Computed properties of K4Ca4AsP3 (I4mm)

K4Ca4AsP3 was built from KCaAs (P4/nmm; itself a constructed crystal) by replacing 75% of the As by P in an ordered pattern.

How was it computed?
We optimised the atoms and lattice with plane-wave HSE06 in VASP, keeping the symmetry. For comparison we relaxed it with r2SCAN (VASP) and the machine-learned potential MACE-MPA-0.

Computing times, on virtual CPUs of a shared Intel Xeon server
Method | k-points | One run
HSE06 (VASP) | 2×2×2 | 8.7 min on 2 CPUs
r2SCAN (VASP) | 4×4×4 | 3 min on 2 CPUs
MS0 (VASP) | 4×4×4 | 5.7 min on 2 CPUs
r2SCANh (VASP) | 2×2×2 | 4.7 min on 2 CPUs
MACE-MPA-0 | n/a | under 1 s on 1 CPU
One run is the wall time to compute the 12-atom cell from scratch, at fixed geometry with those k-points, plus any analysis of its bands, orbitals and charges, which differs between methods. Semilocal runs correct the energies, forces and stresses of HSE06 (VASP) for a coarse k-mesh, and a single run's time leaves them out.

The formation energy's elemental references include orthorhombic P. The HSE06 k-mesh is coarse, which can put its gap about 0.05 eV off.

Where are the atoms?
The crystal is tetragonal (I4mm). Its primitive cell in POSCAR format:
K4Ca4AsP3
1.0
-5.045 5.045 0
-5.045 -5.045 0
5.045 0 7.5464
K Ca P As
4 4 3 1
Direct
0.94 0.94 0.38
0.44 0.44 0.38
0.5641 0.0641 0.6282
0.0576 0.5576 0.6153
0.9976 0.0001 0.9977
0.5001 0.4976 0.9977
0.9976 0.4976 0.9977
0.5001 0.0001 0.9977
0.1561 0.1561 0.8122
0.6561 0.6561 0.8122
0.8416 0.3416 0.1831
0.3491 0.8491 0.1981

What is known of its stability?
At 0 K, MACE-MPA-0 finds no imaginary vibration in a supercell of 48 atoms.

What does the calculation predict?
Property | Method and value
Band gap (eV) | HSE06 gives 2.29, r2SCAN gives 2.10
Formation energy (eV/atom) | HSE06 gives −0.878, r2SCAN gives −0.979, MACE-MPA-0 gives −0.815
Volume per atom (Å³) | HSE06 gives 32.01, r2SCAN gives 31.90, MACE-MPA-0 gives 31.36
Bulk modulus (GPa) | MACE-MPA-0 gives 24

In HSE06 the gap is indirect; the conduction edge is mainly P s and K s. Local-orbital LDA in the program SIESTA disagrees on the band gap, giving 1.42 eV.